Relaxed surfaces of As2O5 (P41212)

Miller indices refer to the conventional cell with roughly a = 8.6 Å, c = 4.6 Å. A slab's termination, or an adsorbate's site, needn't be the most stable one. Unless it was free, the lattice is the bulk crystal's, which may come from another functional.

A (100) slab (16 As and 40 O atoms), relaxed in r2SCAN+rVV10 with the first 28 atoms held:
56
Lattice="4.6202 0 0 0 8.5766 0 0 0 30.6285" pbc="T T F"
O 0.342 2.184 11.228
O 2.31 3.806 11.508
As 3.465 5.13 11.867
O 4.529 6.563 12.355
As 0 2.437 12.877
O 3.374 1.329 13.04
O 4.279 4.086 13.131
O 1.497 8.374 13.21
O 2.402 5.617 13.3
As 1.155 6.725 13.463
O 1.247 2.274 13.986
As 2.31 0.841 14.473
O 3.465 8.094 14.832
O 0.813 6.472 15.112
O 3.123 2.105 15.517
O 1.155 0.482 15.797
As 0 7.735 16.156
O 3.557 6.302 16.643
As 3.465 1.851 17.165
O 0.091 2.96 17.328
O 3.807 0.202 17.419
O 1.968 4.491 17.498
O 1.064 7.248 17.588
As 2.31 6.14 17.751
O 2.219 2.014 18.274
As 1.155 3.447 18.761
O 0 4.771 19.12
O 2.652 6.393 19.4
O 0.617 7.95 6.367
O 2.797 2.162 6.841
As 4.592 7.805 7.81
O 3.445 6.456 7.968
As 3.331 2.074 8.342
O 0.08 3.017 8.717
O 3.837 0.396 8.794
O 1.957 4.55 8.89
O 1.07 7.312 9.11
As 2.306 6.151 9.208
O 2.246 2.082 9.678
As 1.131 3.411 10.159
O 0.009 4.792 10.538
O 2.697 6.443 10.82
O 0.386 2.133 19.809
O 2.319 3.785 20.09
As 3.441 5.166 20.47
O 4.556 6.495 20.951
As 4.617 2.426 21.421
O 3.38 1.265 21.518
O 4.267 4.026 21.739
O 1.526 8.18 21.834
O 2.39 5.56 21.911
As 1.021 6.503 22.287
O 1.135 2.121 22.661
As 2.282 0.772 22.818
O 0.487 6.415 23.787
O 2.927 0.627 24.262

A (100) slab (16 As and 40 O atoms), relaxed in r2SCAN+rVV10:
56
Lattice="4.6202 0 0 0 8.5766 0 0 0 30.9542" pbc="T T F"
O 2.738 6.123 6.641
O 1.775 0.193 7.189
O 0.755 2.728 7.71
As 2.365 7.193 7.754
As 1.539 1.495 8.335
O 3.662 7.999 8.609
O 1.213 6.615 8.95
O 3.005 2.07 9.207
O 1.011 0.594 9.725
As 0.107 7.621 9.976
O 3.682 6.158 10.429
As 3.417 1.723 10.846
O 0.031 2.857 11.03
O 3.714 0.063 11.15
O 1.925 4.426 11.205
O 1.162 7.238 11.418
As 2.367 6.043 11.5
O 2.186 1.924 11.972
As 1.127 3.336 12.465
O 4.6 4.648 12.852
O 2.671 6.264 13.158
O 0.318 2.056 13.5
O 2.286 3.68 13.796
As 3.453 4.98 14.192
O 4.524 6.403 14.7
As 0 2.279 15.154
O 3.381 1.163 15.325
O 4.262 3.92 15.435
O 1.513 8.208 15.519
O 2.394 5.452 15.629
As 1.155 6.568 15.8
O 1.251 2.114 16.254
As 2.322 0.691 16.763
O 3.49 7.968 17.158
O 0.837 6.345 17.455
O 3.104 1.976 17.796
O 1.175 0.36 18.102
As 0.028 7.624 18.489
O 3.589 6.212 18.983
As 3.408 1.755 19.455
O 4.613 2.95 19.536
O 3.851 0.138 19.749
O 2.062 4.352 19.804
O 1.124 7.145 19.924
As 2.358 6.012 20.108
O 2.094 1.87 20.526
As 1.048 3.332 20.978
O 0.144 4.883 21.229
O 2.771 6.358 21.748
O 4.562 2.327 22.004
O 2.113 3.71 22.345
As 4.237 5.783 22.619
As 3.41 2.905 23.201
O 0.4 7.017 23.244
O 4 4.481 23.766
O 3.037 1.835 24.314

A (201) slab (32 As and 80 O atoms), relaxed in r2SCAN+rVV10:
112
Lattice="8.5766 0 0 0 12.6073 0 0 0 28.558" pbc="T T F"
O 2.246 11.919 6.911
O 1.343 5.914 8.201
O 8.532 9.218 8.254
O 7.098 9.121 8.401
O 4.291 4.227 8.541
As 1.869 12.066 8.456
O 0.181 12.561 8.665
As 3.36 2.215 8.985
O 4.038 6.754 9.062
O 6.514 6.406 9.21
As 2.304 6.642 9.252
O 2.819 0.504 9.439
As 5.081 5.333 9.479
O 2.117 8.342 9.469
O 1.978 10.727 9.548
O 7.077 1.352 9.617
O 6.549 4.035 9.782
As 6.775 8.013 9.752
As 0.786 9.444 9.906
O 2.089 2.946 10.074
As 7.934 12.458 10.219
O 4.55 2.069 10.368
O 8.048 10.711 10.41
As 6.185 2.557 10.474
O 8.274 8.036 10.518
O 5.528 8.716 10.624
O 2.189 5.85 10.822
O 4.826 5.321 11.195
O 0.501 0.595 11.253
O 6.486 12.305 11.36
O 1.278 9.39 11.659
As 1.879 3.052 11.753
O 0.224 3.455 11.801
O 3.711 7.608 12.015
O 6.399 2.535 12.148
O 4.076 10.115 12.079
As 3.368 5.858 12.155
O 2.996 4.066 12.478
As 5.085 8.633 12.471
As 2.438 10.208 12.544
O 2.272 11.881 12.535
O 6.346 7.324 12.677
O 2.146 1.697 12.767
O 6.541 9.756 12.773
As 6.744 11.422 12.809
O 7.148 4.892 12.914
As 0.893 0.39 13.015
O 1.944 6.263 13.239
As 7.737 3.174 13.262
O 8.387 11.527 13.265
O 8.168 1.454 13.569
O 4.41 5.606 13.654
As 6.073 5.952 13.661
O 5.685 12.281 13.802
O 2.172 9.38 14.006
O 4.755 8.599 14.234
O 0.466 3.813 14.324
O 6.461 3.033 14.552
O 1.397 0.132 14.756
As 1.785 6.46 14.897
O 0.122 6.807 14.904
O 3.879 10.959 14.989
O 4.099 0.886 15.293
O 6.232 6.15 15.319
As 3.449 9.239 15.296
As 5.182 12.023 15.543
O 2.859 7.521 15.644
As 2.455 0.991 15.749
O 2.252 2.657 15.785
O 6.434 10.716 15.791
O 2.057 5.089 15.881
O 6.56 0.532 16.023
As 6.726 2.205 16.014
As 0.797 3.78 16.088
O 7.285 8.347 16.08
As 7.656 6.555 16.403
O 2.11 9.878 16.41
O 8.364 2.298 16.479
O 8 4.805 16.543
O 4.512 8.958 16.757
As 6.167 9.361 16.806
O 5.567 3.023 16.899
O 2.197 0.108 17.198
O 4.789 11.818 17.305
O 0.538 7.092 17.363
O 6.478 6.563 17.736
O 1.239 3.696 17.934
O 3.986 4.376 18.04
O 3.76 1.702 18.148
As 1.897 9.856 18.084
O 0.262 10.344 18.19
As 3.646 12.562 18.339
O 6.377 9.467 18.484
As 5.075 2.969 18.652
As 2.486 4.4 18.806
O 2.26 8.378 18.777
O 2.788 11.061 18.941
O 6.266 1.686 19.01
O 6.405 4.071 19.089
As 0.793 7.08 19.079
O 7.107 11.908 19.119
As 6.592 5.771 19.307
O 2.225 6.007 19.348
O 8.326 5.658 19.496
As 7.648 10.198 19.573
O 4.47 12.459 19.893
O 0.003 8.186 20.017
As 6.158 0.347 20.102
O 2.81 3.292 20.157
O 4.244 3.195 20.304
O 5.631 6.499 20.357
O 6.534 0.494 21.647
